Relaxed structures: Cmc21 SrBi2Ta2O9(100) on Fd-3m MgIn2S4(100)

2 cells of SrBi2Ta2O9(100) on 1 of MgIn2S4(100), with [011] along [011]; the film is strained by −2.5% and −2.7% in the plane and +2.4% along its normal. The learned potential PET-MAD placed the film on the substrate, for up to three pairs of terminations. DFT then relaxed up to 6 Å on each side of the interface, with the rest of the substrate held and the rest of the film rigid, and the same atoms of each slab alone.

The interface (16 Bi, 14 In, 7 Mg, 72 O, 28 S, 8 Sr and 16 Ta atoms), relaxed in r2SCAN+rVV10:
161
Lattice="7.6116 0 0 0 7.6116 0 0 0 60.48" pbc="T T F"
S 5.643 0.516 7.487
S 2.024 3.241 7.934
In 3.841 1.773 8.259
Mg 6.57 0.063 9.625
In 1.961 3.844 10.376
S 3.935 5.583 10.377
S 7.596 5.63 10.631
S 7.507 2.088 10.739
S 3.897 1.944 10.793
In 5.653 3.881 10.991
Mg 3.842 7.392 12.033
S 1.859 3.844 13.121
In 0.074 1.936 13.322
In 0.106 5.737 13.315
S 1.84 0.024 13.403
S 5.882 7.595 13.397
S 5.902 3.853 13.467
Mg 3.806 3.806 14.673
S 0 1.8 15.946
S 0 5.811 15.946
In 1.903 0 16.019
In 5.709 0 16.019
S 3.806 1.8 16.092
S 3.806 5.811 16.092
Mg 0 3.806 17.364
S 2.006 0 18.637
S 5.606 0 18.637
In 3.806 1.903 18.71
In 3.806 5.709 18.71
S 2.006 3.806 18.783
S 5.606 3.806 18.783
Mg 0 0 20.056
S 3.818 2.037 21.343
S 7.561 2.083 21.276
In 1.907 3.821 21.385
S 3.766 5.662 21.358
In 5.659 3.914 21.457
S 0.021 5.62 21.5
Mg 3.925 0.051 22.823
In 7.352 1.856 23.75
S 1.709 0.118 24.029
S 1.678 3.663 24.012
S 5.738 3.794 24.107
In 7.549 5.638 24.159
S 5.873 7.545 24.306
Mg 2.725 3.69 26.215
In 1.866 0.376 26.488
S 1.242 5.561 26.735
S 4.23 0.655 27.037
O 1.851 2.431 27.527
O 4.075 3.913 27.571
O 0.077 0.566 27.675
O 5.982 5.817 27.663
Bi 4.202 5.741 28.636
Bi 0.237 2.297 28.912
Bi 3.663 2.308 28.916
Bi 7.505 6.403 28.871
O 5.928 0.34 29.958
O 1.542 0.971 30.005
O 1.905 3.913 29.961
O 5.374 4.466 30.007
O 3.657 0.109 31.79
Ta 5.604 0.48 31.791
Ta 1.782 4.287 31.789
O 1.397 6.191 31.778
Ta 1.785 0.507 31.881
O 5.187 2.362 31.864
O 7.465 3.894 31.864
Ta 5.584 4.282 31.861
O 7.473 0.725 32.242
O 3.647 4.549 32.201
O 5.821 6.179 32.216
O 2.019 2.379 32.288
O 1.9 0.313 33.994
O 5.414 0.63 33.995
Sr 3.739 2.464 33.991
Sr 7.564 2.452 33.993
O 5.706 4.119 33.994
O 1.608 4.436 33.995
Sr 3.759 6.257 33.993
Sr 7.544 6.27 33.991
O 7.466 0.715 35.77
O 1.986 2.377 35.756
O 3.661 4.52 35.77
O 5.792 6.183 35.756
O 3.665 0.139 36.143
O 7.471 3.945 36.143
Ta 1.784 0.504 36.161
Ta 5.599 0.496 36.163
O 5.216 2.381 36.155
Ta 1.793 4.301 36.163
Ta 5.59 4.31 36.161
O 1.411 6.187 36.155
O 5.786 0.249 38.023
O 1.556 0.702 38.024
O 1.98 4.054 38.023
O 5.362 4.508 38.024
Bi 0.213 2.511 39.036
Bi 4.019 6.317 39.036
Bi 3.841 2.69 39.053
Bi 0.035 6.496 39.053
O 3.871 0.598 40.317
O 0.003 0.658 40.343
O 1.968 2.501 40.343
O 5.71 2.559 40.321
O 0.066 4.404 40.317
O 3.809 4.463 40.343
O 5.774 6.307 40.343
O 1.904 6.365 40.321
Bi 2.112 0.606 41.62
Bi 5.741 0.782 41.607
Bi 5.918 4.411 41.62
Bi 1.935 4.588 41.607
O 3.886 2.154 42.642
O 7.265 2.606 42.642
O 0.08 5.96 42.642
O 3.46 6.412 42.642
O 7.126 0.479 44.511
O 1.763 2.051 44.528
Ta 3.697 2.399 44.498
Ta 7.493 2.408 44.502
O 3.32 4.285 44.511
O 5.569 5.856 44.528
Ta 3.687 6.214 44.502
Ta 7.503 6.205 44.498
O 3.885 0.476 44.906
O 5.564 2.614 44.897
O 0.079 4.282 44.906
O 1.758 6.42 44.897
Sr 1.856 0.549 46.672
Sr 5.641 0.561 46.671
O 7.609 2.216 46.673
O 3.511 2.533 46.675
Sr 1.836 4.367 46.671
Sr 5.662 4.354 46.672
O 3.803 6.021 46.673
O 7.317 6.339 46.675
O 3.846 0.466 48.325
O 5.558 2.561 48.331
O 0.04 4.271 48.325
O 1.752 6.367 48.331
Ta 3.704 2.378 48.819
Ta 7.468 2.419 48.822
Ta 3.662 6.225 48.822
Ta 7.51 6.184 48.819
O 7.16 0.471 48.901
O 1.756 2.07 48.89
O 3.354 4.277 48.901
O 5.561 5.876 48.89
O 4.127 1.953 50.609
O 7.05 2.845 50.611
O 0.321 5.759 50.609
O 3.245 6.651 50.611
Bi 2.307 0.513 51.954
Bi 5.597 1.025 51.957
Bi 6.113 4.319 51.954
Bi 1.791 4.831 51.957
O 4.019 0.266 53.029
O 5.35 2.741 53.025
O 0.214 4.072 53.029
O 1.544 6.547 53.025

The strained slab of Cmc21 SrBi2Ta2O9(100) alone (16 Bi, 72 O, 8 Sr and 16 Ta atoms), relaxed in r2SCAN+rVV10:
112
Lattice="7.6116 0 0 0 7.6116 0 0 0 38.4" pbc="T T F"
O 7.264 0.846 6.519
O 2.149 2.156 6.516
O 3.458 4.652 6.519
O 5.955 5.962 6.516
Bi 0.433 2.428 7.569
Bi 3.732 2.934 7.566
Bi 4.239 6.234 7.569
Bi 7.538 6.74 7.566
O 6.054 0.031 8.927
O 1.34 0.944 8.926
O 2.248 3.837 8.927
O 5.146 4.749 8.926
O 3.678 0.169 10.633
O 5.279 2.372 10.621
O 7.484 3.974 10.633
O 1.473 6.178 10.621
Ta 1.778 0.516 10.713
Ta 5.629 0.472 10.714
Ta 1.824 4.278 10.714
Ta 5.583 4.321 10.713
O 7.48 0.662 11.205
O 1.967 2.368 11.208
O 3.674 4.468 11.205
O 5.773 6.173 11.208
O 1.918 0.31 12.86
O 5.432 0.627 12.862
Sr 7.583 2.449 12.859
Sr 3.757 2.461 12.858
O 5.724 4.116 12.86
O 1.626 4.433 12.862
Sr 3.777 6.255 12.859
Sr 7.563 6.267 12.858
O 7.485 0.712 14.637
O 2.005 2.374 14.622
O 3.679 4.518 14.637
O 5.81 6.18 14.622
O 3.683 0.136 15.009
Ta 1.803 0.502 15.027
Ta 5.617 0.493 15.03
O 5.235 2.378 15.021
O 7.489 3.942 15.009
Ta 1.811 4.299 15.03
Ta 5.608 4.307 15.027
O 1.429 6.184 15.021
O 5.804 0.246 16.889
O 1.574 0.7 16.89
O 1.998 4.052 16.889
O 5.38 4.505 16.89
Bi 0.232 2.508 17.903
Bi 3.859 2.687 17.919
Bi 4.037 6.314 17.903
Bi 0.053 6.493 17.919
O 3.89 0.596 19.183
O 0.021 0.655 19.209
O 1.986 2.498 19.209
O 5.729 2.556 19.188
O 0.084 4.402 19.183
O 3.827 4.461 19.209
O 5.792 6.304 19.209
O 1.923 6.362 19.188
Bi 2.13 0.603 20.486
Bi 5.759 0.78 20.474
Bi 5.936 4.409 20.486
Bi 1.953 4.585 20.474
O 3.904 2.152 21.508
O 7.284 2.603 21.508
O 0.098 5.957 21.508
O 3.478 6.409 21.508
O 7.144 0.476 23.377
O 1.782 2.048 23.395
Ta 3.716 2.396 23.364
Ta 7.512 2.405 23.369
O 3.339 4.282 23.377
O 5.587 5.854 23.395
Ta 3.706 6.211 23.369
Ta 7.521 6.202 23.364
O 3.903 0.473 23.772
O 5.583 2.611 23.764
O 0.097 4.279 23.772
O 1.777 6.417 23.764
Sr 1.874 0.546 25.539
Sr 5.66 0.558 25.537
O 0.015 2.213 25.54
O 3.529 2.53 25.541
Sr 1.854 4.364 25.537
Sr 5.68 4.352 25.539
O 3.821 6.019 25.54
O 7.335 6.336 25.541
O 3.864 0.463 27.191
O 5.576 2.559 27.197
O 0.059 4.269 27.191
O 1.77 6.364 27.197
Ta 3.723 2.375 27.686
Ta 7.486 2.416 27.689
Ta 3.68 6.222 27.689
Ta 7.529 6.181 27.686
O 7.179 0.468 27.767
O 1.774 2.067 27.757
O 3.373 4.274 27.767
O 5.58 5.873 27.757
O 4.145 1.951 29.475
O 7.069 2.842 29.477
O 0.34 5.756 29.475
O 3.263 6.648 29.477
Bi 2.326 0.51 30.821
Bi 5.615 1.022 30.823
Bi 6.131 4.316 30.821
Bi 1.809 4.828 30.823
O 4.038 0.263 31.895
O 5.368 2.739 31.891
O 0.232 4.069 31.895
O 1.562 6.544 31.891
